Relaxed surfaces of CuBiS (Pnma)

Miller indices refer to the conventional cell with roughly a = 12.0 Å, b = 4.1 Å, c = 5.8 Å. A slab's termination, or an adsorbate's site, needn't be the most stable one. Unless it was free, the lattice is the bulk crystal's, which may come from another functional.

A (201) slab (24 Bi, 24 Cu and 24 S atoms), relaxed in r2SCAN with the first 28 atoms held:
72
Lattice="8.1217 0 0 0 16.8043 0 0 0 26.496" pbc="T T F"
Cu 1.015 10.432 10.867
Cu 5.076 10.432 10.867
Cu 3.046 1.327 11.429
Cu 7.106 1.327 11.429
Bi 3.046 15.2 11.795
Bi 7.106 15.2 11.795
S 1.015 1.82 12.339
S 5.076 1.82 12.339
Bi 3.046 7.299 12.312
Bi 7.106 7.299 12.312
Cu 1.015 4.009 12.905
Cu 5.076 4.009 12.905
S 1.015 10.934 13.072
S 5.076 10.934 13.072
S 3.046 4.904 13.424
S 7.106 4.904 13.424
Cu 3.046 11.829 13.591
Cu 7.106 11.829 13.591
Bi 1.015 8.539 14.184
Bi 5.076 8.539 14.184
S 3.046 14.019 14.157
S 7.106 14.019 14.157
Bi 1.015 0.639 14.701
Bi 5.076 0.639 14.701
Cu 1.015 14.512 15.067
Cu 5.076 14.512 15.067
Cu 3.046 5.407 15.629
Cu 7.106 5.407 15.629
Bi 2.589 11.276 7.78
Bi 7.57 11.275 7.78
Bi 3.054 3.456 8.078
Bi 7.1 3.464 8.097
S 5.083 14.836 8.182
S 1.021 14.899 8.224
Cu 3.056 13.845 8.419
Cu 7.109 13.844 8.419
S 1.017 6.9 8.812
S 5.078 6.913 8.833
Cu 5.081 0.144 8.859
Cu 1.02 0.196 8.885
S 3.059 1.092 9.165
S 7.1 1.092 9.166
Cu 3.046 7.738 9.334
Cu 7.109 7.736 9.338
Bi 1.025 4.617 9.978
Bi 5.068 4.625 9.989
S 3.031 9.922 9.963
S 7.122 9.922 9.962
Bi 1.014 13.261 10.39
Bi 5.074 13.255 10.398
Bi 3.048 2.583 16.098
Bi 7.108 2.578 16.106
S 1 5.917 16.534
S 5.091 5.917 16.533
Bi 3.054 11.214 16.508
Bi 7.097 11.221 16.518
Cu 1.012 8.102 17.158
Cu 5.076 8.101 17.162
S 1.021 14.747 17.33
S 5.062 14.747 17.331
Cu 7.102 15.643 17.611
Cu 3.041 15.694 17.637
S 3.044 8.925 17.663
S 7.105 8.938 17.684
Cu 1.013 1.995 18.077
Cu 5.065 1.994 18.077
S 7.1 0.94 18.272
S 3.039 1.003 18.314
Bi 1.022 12.375 18.399
Bi 5.068 12.383 18.418
Bi 0.552 4.564 18.716
Bi 5.533 4.563 18.716

A (201) slab with H added as an adsorbate (24 Bi, 24 Cu, 1 H and 24 S atoms), relaxed in r2SCAN with the first 36 atoms held:
73
Lattice="8.1217 0 0 0 16.8043 0 0 0 26.496" pbc="T T F"
Bi 2.589 11.276 6.53
Bi 7.57 11.275 6.53
Bi 3.054 3.456 6.828
Bi 7.1 3.464 6.847
S 5.083 14.836 6.932
S 1.021 14.899 6.974
Cu 3.056 13.845 7.169
Cu 7.109 13.844 7.169
Cu 5.081 0.144 7.609
Cu 1.02 0.196 7.635
S 1.017 6.9 7.562
S 5.078 6.913 7.583
S 3.059 1.092 7.915
S 7.1 1.092 7.916
Cu 3.046 7.738 8.084
Cu 7.109 7.736 8.088
Bi 1.025 4.617 8.728
Bi 5.068 4.625 8.739
S 3.031 9.922 8.713
S 7.122 9.922 8.712
Bi 1.014 13.261 9.14
Bi 5.074 13.255 9.148
Cu 1.015 10.432 9.617
Cu 5.076 10.432 9.617
Cu 3.046 1.327 10.179
Cu 7.106 1.327 10.179
Bi 3.046 15.2 10.545
Bi 7.106 15.2 10.545
S 1.015 1.82 11.089
S 5.076 1.82 11.089
Bi 3.046 7.299 11.062
Bi 7.106 7.299 11.062
Cu 1.015 4.009 11.655
Cu 5.076 4.009 11.655
S 1.015 10.934 11.822
S 5.076 10.934 11.822
S 7.107 4.889 12.095
S 3.053 4.925 12.249
Cu 3.043 11.834 12.37
Cu 7.112 11.838 12.373
Bi 5.073 8.544 12.947
S 3.044 14.04 12.885
S 7.103 14.043 12.891
Bi 1.013 8.545 12.952
Bi 5.223 0.663 13.44
Bi 1.123 0.728 13.461
Cu 1.022 14.525 13.823
Cu 5.077 14.539 13.839
Cu 7.176 5.528 14.215
Cu 3.085 5.387 14.489
Bi 3.197 2.542 14.773
Bi 7.227 2.592 14.786
S 1.003 5.898 15.297
S 5.186 5.905 15.271
Bi 2.986 11.263 15.263
Bi 7.036 11.279 15.277
Cu 5.064 8.134 15.826
Cu 0.989 8.108 15.851
S 0.946 14.798 16.075
S 4.964 14.819 16.089
Cu 7.025 15.698 16.332
S 3.032 8.949 16.362
S 7.093 8.973 16.4
Cu 2.944 15.796 16.398
S 7.022 1.02 16.965
S 2.846 1.126 17.032
Cu 4.958 1.791 17.088
Cu 0.849 2.225 17.05
Bi 0.956 12.43 17.161
Bi 4.991 12.449 17.169
H 5.121 3.438 17.413
Bi 0.594 4.799 17.633
Bi 5.661 5.259 17.731

A (201) slab with H added as an adsorbate (24 Bi, 24 Cu, 1 H and 24 S atoms), relaxed in r2SCAN with the first 36 atoms held:
73
Lattice="8.1217 0 0 0 16.8043 0 0 0 26.496" pbc="T T F"
Bi 2.589 11.276 6.53
Bi 7.57 11.275 6.53
Bi 3.054 3.456 6.828
Bi 7.1 3.464 6.847
S 5.083 14.836 6.932
S 1.021 14.899 6.974
Cu 3.056 13.845 7.169
Cu 7.109 13.844 7.169
Cu 5.081 0.144 7.609
Cu 1.02 0.196 7.635
S 1.017 6.9 7.562
S 5.078 6.913 7.583
S 3.059 1.092 7.915
S 7.1 1.092 7.916
Cu 3.046 7.738 8.084
Cu 7.109 7.736 8.088
Bi 1.025 4.617 8.728
Bi 5.068 4.625 8.739
S 3.031 9.922 8.713
S 7.122 9.922 8.712
Bi 1.014 13.261 9.14
Bi 5.074 13.255 9.148
Cu 1.015 10.432 9.617
Cu 5.076 10.432 9.617
Cu 3.046 1.327 10.179
Cu 7.106 1.327 10.179
Bi 3.046 15.2 10.545
Bi 7.106 15.2 10.545
S 1.015 1.82 11.089
S 5.076 1.82 11.089
Bi 3.046 7.299 11.062
Bi 7.106 7.299 11.062
Cu 1.015 4.009 11.655
Cu 5.076 4.009 11.655
S 1.015 10.934 11.822
S 5.076 10.934 11.822
S 7.107 4.881 12.08
S 3.045 4.917 12.194
Cu 3.043 11.853 12.292
Cu 7.11 11.879 12.323
S 3.043 14.022 12.882
S 7.102 14.053 12.913
Bi 1.012 8.548 12.962
Bi 5.079 8.541 12.969
Bi 1.038 0.714 13.468
Bi 5.044 0.709 13.459
Cu 1.028 14.592 13.802
Cu 5.056 14.587 13.809
Cu 7.099 5.717 14.139
Cu 3.035 5.523 14.388
Bi 3.046 2.703 14.871
Bi 7.097 2.682 14.85
S 0.96 6.018 15.213
S 5.117 6.009 15.212
Bi 3.05 11.106 15.183
Bi 7.092 11.242 15.151
Cu 1.171 8.063 16.112
Cu 4.916 8.053 16.111
S 1.014 14.816 16.066
S 5.065 14.822 16.069
Cu 7.102 15.729 16.328
Cu 3.037 15.761 16.367
S 7.098 8.869 16.542
Cu 1.024 2.088 16.782
Cu 5.057 2.086 16.788
S 3.047 9.061 16.783
S 7.102 1.025 16.988
Bi 1.05 12.395 17.003
Bi 5.031 12.407 17.02
S 3.039 1.064 17.063
Bi 0.544 4.662 17.416
Bi 5.551 4.658 17.418
H 7.094 9.402 17.781

A (201) slab (24 Bi, 24 Cu and 24 S atoms), relaxed in r2SCAN with the first 36 atoms held:
72
Lattice="8.1217 0 0 0 16.8043 0 0 0 26.496" pbc="T T F"
Bi 2.589 11.276 6.53
Bi 7.57 11.275 6.53
Bi 3.054 3.456 6.828
Bi 7.1 3.464 6.847
S 5.083 14.836 6.932
S 1.021 14.899 6.974
Cu 3.056 13.845 7.169
Cu 7.109 13.844 7.169
Cu 5.081 0.144 7.609
Cu 1.02 0.196 7.635
S 1.017 6.9 7.562
S 5.078 6.913 7.583
S 3.059 1.092 7.915
S 7.1 1.092 7.916
Cu 3.046 7.738 8.084
Cu 7.109 7.736 8.088
Bi 1.025 4.617 8.728
Bi 5.068 4.625 8.739
S 3.031 9.922 8.713
S 7.122 9.922 8.712
Bi 1.014 13.261 9.14
Bi 5.074 13.255 9.148
Cu 1.015 10.432 9.617
Cu 5.076 10.432 9.617
Cu 3.046 1.327 10.179
Cu 7.106 1.327 10.179
Bi 3.046 15.2 10.545
Bi 7.106 15.2 10.545
S 1.015 1.82 11.089
S 5.076 1.82 11.089
Bi 3.046 7.299 11.062
Bi 7.106 7.299 11.062
Cu 1.015 4.009 11.655
Cu 5.076 4.009 11.655
S 1.015 10.934 11.822
S 5.076 10.934 11.822
S 7.107 4.886 12.103
S 3.046 4.918 12.219
Cu 3.043 11.825 12.354
Cu 7.109 11.842 12.362
S 3.05 14.022 12.871
S 7.108 14.044 12.884
Bi 5.077 8.547 12.958
Bi 1.013 8.553 12.953
Bi 1.03 0.703 13.461
Bi 5.063 0.697 13.452
Cu 1.026 14.569 13.789
Cu 5.071 14.565 13.795
Cu 7.116 5.679 14.181
Cu 3.053 5.507 14.423
Bi 3.05 2.681 14.843
Bi 7.104 2.687 14.85
S 0.977 6.027 15.245
S 5.13 6.024 15.245
Bi 3.059 11.288 15.262
Bi 7.103 11.296 15.274
Cu 1.021 8.199 15.933
Cu 5.092 8.193 15.94
S 1.038 14.835 16.048
S 5.073 14.833 16.053
Cu 7.117 15.734 16.322
S 3.056 9.013 16.442
Cu 3.058 15.793 16.369
S 7.116 9.033 16.475
Cu 1.024 2.076 16.776
Cu 5.072 2.072 16.781
S 7.111 1.027 17.008
S 3.049 1.092 17.074
Bi 1.028 12.476 17.14
Bi 5.073 12.48 17.159
Bi 0.56 4.648 17.413
Bi 5.555 4.643 17.412

A (201) slab with Cl added as an adsorbate (24 Bi, 1 Cl, 24 Cu and 24 S atoms), relaxed in r2SCAN with the first 36 atoms held:
73
Lattice="8.1217 0 0 0 16.8043 0 0 0 26.496" pbc="T T F"
Bi 2.589 11.276 6.53
Bi 7.57 11.275 6.53
Bi 3.054 3.456 6.828
Bi 7.1 3.464 6.847
S 5.083 14.836 6.932
S 1.021 14.899 6.974
Cu 3.056 13.845 7.169
Cu 7.109 13.844 7.169
Cu 5.081 0.144 7.609
Cu 1.02 0.196 7.635
S 1.017 6.9 7.562
S 5.078 6.913 7.583
S 3.059 1.092 7.915
S 7.1 1.092 7.916
Cu 3.046 7.738 8.084
Cu 7.109 7.736 8.088
Bi 1.025 4.617 8.728
Bi 5.068 4.625 8.739
S 3.031 9.922 8.713
S 7.122 9.922 8.712
Bi 1.014 13.261 9.14
Bi 5.074 13.255 9.148
Cu 1.015 10.432 9.617
Cu 5.076 10.432 9.617
Cu 3.046 1.327 10.179
Cu 7.106 1.327 10.179
Bi 3.046 15.2 10.545
Bi 7.106 15.2 10.545
S 1.015 1.82 11.089
S 5.076 1.82 11.089
Bi 3.046 7.299 11.062
Bi 7.106 7.299 11.062
Cu 1.015 4.009 11.655
Cu 5.076 4.009 11.655
S 1.015 10.934 11.822
S 5.076 10.934 11.822
S 7.114 4.895 12.12
S 3.038 4.915 12.214
Cu 3.045 11.797 12.352
Cu 7.106 11.847 12.378
S 3.041 13.991 12.864
S 7.107 14.069 12.892
Bi 5.082 8.537 12.981
Bi 1.012 8.558 12.954
Bi 1.47 0.678 13.419
Bi 4.61 0.658 13.409
Cu 1.032 14.565 13.781
Cu 5.051 14.556 13.779
Cu 7.176 5.745 14.177
Cu 3.069 5.617 14.392
Bi 3.018 2.835 15.006
S 5.153 6.222 15.08
S 1.002 6.107 15.268
Bi 3.062 11.326 15.265
Bi 7.114 11.392 15.285
Bi 6.821 2.892 15.605
Cu 1.03 8.297 15.945
Cu 5.11 8.333 15.961
S 1.067 14.93 16.025
S 5.047 14.935 16.019
Cu 7.118 15.753 16.345
Cu 3.057 15.97 16.386
S 3.064 9.091 16.514
S 7.138 9.141 16.51
Cu 0.947 2.07 17.064
Bi 1.056 12.581 17.137
Bi 5.056 12.592 17.144
S 3.071 1.261 17.152
S 7.135 0.911 17.352
Bi 0.482 4.771 17.463
Bi 5.482 4.944 17.505
Cu 5.156 1.984 17.746
Cl 5.588 3.198 19.651

A (201) slab with Cl added as an adsorbate (24 Bi, 1 Cl, 24 Cu and 24 S atoms), relaxed in r2SCAN with the first 36 atoms held:
73
Lattice="8.1217 0 0 0 16.8043 0 0 0 26.496" pbc="T T F"
Bi 2.589 11.276 6.53
Bi 7.57 11.275 6.53
Bi 3.054 3.456 6.828
Bi 7.1 3.464 6.847
S 5.083 14.836 6.932
S 1.021 14.899 6.974
Cu 3.056 13.845 7.169
Cu 7.109 13.844 7.169
Cu 5.081 0.144 7.609
Cu 1.02 0.196 7.635
S 1.017 6.9 7.562
S 5.078 6.913 7.583
S 3.059 1.092 7.915
S 7.1 1.092 7.916
Cu 3.046 7.738 8.084
Cu 7.109 7.736 8.088
Bi 1.025 4.617 8.728
Bi 5.068 4.625 8.739
S 3.031 9.922 8.713
S 7.122 9.922 8.712
Bi 1.014 13.261 9.14
Bi 5.074 13.255 9.148
Cu 1.015 10.432 9.617
Cu 5.076 10.432 9.617
Cu 3.046 1.327 10.179
Cu 7.106 1.327 10.179
Bi 3.046 15.2 10.545
Bi 7.106 15.2 10.545
S 1.015 1.82 11.089
S 5.076 1.82 11.089
Bi 3.046 7.299 11.062
Bi 7.106 7.299 11.062
Cu 1.015 4.009 11.655
Cu 5.076 4.009 11.655
S 1.015 10.934 11.822
S 5.076 10.934 11.822
S 7.107 4.896 12.116
S 3.042 4.922 12.226
Cu 3.042 11.829 12.375
Cu 7.109 11.837 12.377
S 3.038 14.038 12.886
S 7.102 14.046 12.892
Bi 1.015 8.548 12.955
Bi 5.078 8.542 12.959
Bi 4.82 0.671 13.416
Bi 0.813 0.686 13.456
Cu 1.006 14.544 13.836
Cu 5.061 14.516 13.834
Cu 7.071 5.52 14.262
Cu 3.012 5.435 14.453
Bi 6.835 2.55 14.691
Bi 2.843 2.574 14.757
S 5.08 5.944 15.272
S 0.938 5.97 15.278
Bi 3.12 11.291 15.268
Bi 7.167 11.307 15.278
Cu 1.002 8.167 15.915
Cu 5.077 8.15 15.86
S 5.153 14.829 16.081
S 1.128 14.851 16.086
Cu 7.188 15.755 16.343
S 3.042 8.988 16.38
S 7.091 9.012 16.41
Cu 3.146 15.842 16.394
S 7.191 1.096 16.941
S 3.335 1.176 17.012
Cu 1.192 1.551 17.019
Cu 5.27 2.42 17.131
Bi 1.102 12.477 17.162
Bi 5.143 12.466 17.18
Bi 0.432 4.533 17.395
Bi 5.493 4.987 17.677
Cl 1.326 6.098 19.13

A (201) slab (24 Bi, 24 Cu and 24 S atoms), relaxed in r2SCAN with the first 36 atoms held:
72
Lattice="8.1217 0 0 0 16.8043 0 0 0 26.496" pbc="T T F"
Bi 2.589 11.276 6.53
Bi 7.57 11.275 6.53
Bi 3.054 3.456 6.828
Bi 7.1 3.464 6.847
S 5.083 14.836 6.932
S 1.021 14.899 6.974
Cu 3.056 13.845 7.169
Cu 7.109 13.844 7.169
Cu 5.081 0.144 7.609
Cu 1.02 0.196 7.635
S 1.017 6.9 7.562
S 5.078 6.913 7.583
S 3.059 1.092 7.915
S 7.1 1.092 7.916
Cu 3.046 7.738 8.084
Cu 7.109 7.736 8.088
Bi 1.025 4.617 8.728
Bi 5.068 4.625 8.739
S 3.031 9.922 8.713
S 7.122 9.922 8.712
Bi 1.014 13.261 9.14
Bi 5.074 13.255 9.148
Cu 1.015 10.432 9.617
Cu 5.076 10.432 9.617
Cu 3.046 1.327 10.179
Cu 7.106 1.327 10.179
Bi 3.046 15.2 10.545
Bi 7.106 15.2 10.545
S 1.015 1.82 11.089
S 5.076 1.82 11.089
Bi 3.046 7.299 11.062
Bi 7.106 7.299 11.062
Cu 1.015 4.009 11.655
Cu 5.076 4.009 11.655
S 1.015 10.934 11.822
S 5.076 10.934 11.822
S 7.106 4.887 12.122
S 3.045 4.91 12.226
Cu 3.044 11.8 12.357
Cu 7.111 11.846 12.372
Bi 1.015 8.563 12.949
S 3.052 13.992 12.873
S 7.109 14.064 12.895
Bi 5.076 8.556 12.954
Bi 1.459 0.623 13.389
Bi 4.638 0.617 13.381
Cu 1.037 14.535 13.793
Cu 5.066 14.536 13.806
Cu 7.075 5.78 14.15
Cu 3.021 5.593 14.398
Bi 3.033 2.839 14.975
Bi 7.079 2.881 15.192
S 0.946 6.125 15.232
S 5.099 6.135 15.235
Bi 3.067 11.333 15.284
Bi 7.064 11.369 15.275
Cu 0.994 8.301 15.938
Cu 5.066 8.305 15.951
S 1.04 14.9 16.04
S 5.041 14.903 16.051
Cu 7.105 15.735 16.356
Cu 3.04 15.889 16.417
S 3.028 9.082 16.501
S 7.093 9.119 16.5
Cu 0.996 2.006 16.788
Cu 5.064 1.963 16.793
Bi 1.013 12.532 17.117
S 7.098 0.985 17.194
S 3.024 1.145 17.239
Bi 5.057 12.557 17.176
Bi 5.528 4.637 17.318
Bi 0.527 4.658 17.335
